Relaxed surfaces of ZnTiO3 (R-3)

Miller indices refer to the conventional cell with roughly a = 5.1 Å, c = 13.9 Å. A slab's termination, or an adsorbate's site, needn't be the most stable one. Unless it was free, the lattice is the bulk crystal's, which may come from another functional.

A (0001) slab with CO added as an adsorbate (CO37Ti12Zn12), relaxed in r2SCAN+U with the first 18 atoms held:
62
Lattice="0 8.7978 0 -7.6191 4.3989 0 0 0 23.182" pbc="T T F"
Zn -7.618 4.4 6.7
Zn -2.539 4.4 6.699
Zn -5.078 8.799 6.697
O -0.971 1.579 6.942
O -3.428 2.774 6.934
O -5.764 4.446 6.933
O -0.685 4.446 6.933
O -3.511 5.977 6.942
O -5.967 7.173 6.933
O -0.888 7.173 6.933
O -3.225 8.846 6.931
O -6.051 10.376 6.941
Ti 0 2.932 7.766
Ti -2.543 7.333 7.766
Ti -5.083 11.729 7.767
Ti -2.544 1.47 8.23
Ti -5.083 5.866 8.23
Ti -0.007 5.867 8.231
O -1.584 2.859 9.107
O -4.369 4.338 9.113
O -6.766 5.998 9.112
O -1.684 6.001 9.111
O -4.123 7.255 9.104
O -6.905 8.737 9.115
O -1.83 8.74 9.113
O -4.225 10.401 9.109
O -6.661 11.654 9.103
Zn -2.55 4.401 10.003
Zn -5.081 8.799 10.002
Zn -0.007 8.792 10.002
Zn -5.084 2.939 10.674
Zn -0.004 2.939 10.669
Zn -2.544 7.338 10.705
O -0.864 1.342 11.579
O -3.269 2.995 11.579
O -6.04 4.476 11.589
O -0.963 4.477 11.585
O -3.41 5.721 11.559
O -5.806 7.395 11.578
O -0.708 7.4 11.556
O -3.518 8.891 11.564
O -5.945 10.142 11.582
Ti -5.078 5.87 12.457
Ti -0.011 5.874 12.457
Ti -2.549 10.261 12.456
Ti -2.547 4.412 12.912
Ti -5.083 8.799 12.914
Ti -0.017 8.803 12.912
O -6.659 5.754 13.748
O -1.592 5.776 13.724
O -4.382 7.293 13.736
O -1.673 8.942 13.733
O -1.87 2.894 13.758
O -4.196 4.57 13.766
O -6.737 8.965 13.757
O -4.116 10.151 13.755
O -6.956 11.691 13.767
Zn -0.012 2.938 13.936
Zn -5.093 11.736 13.934
Zn -2.552 7.339 14.24
C -2.466 7.164 16.361
O -2.374 6.965 17.46
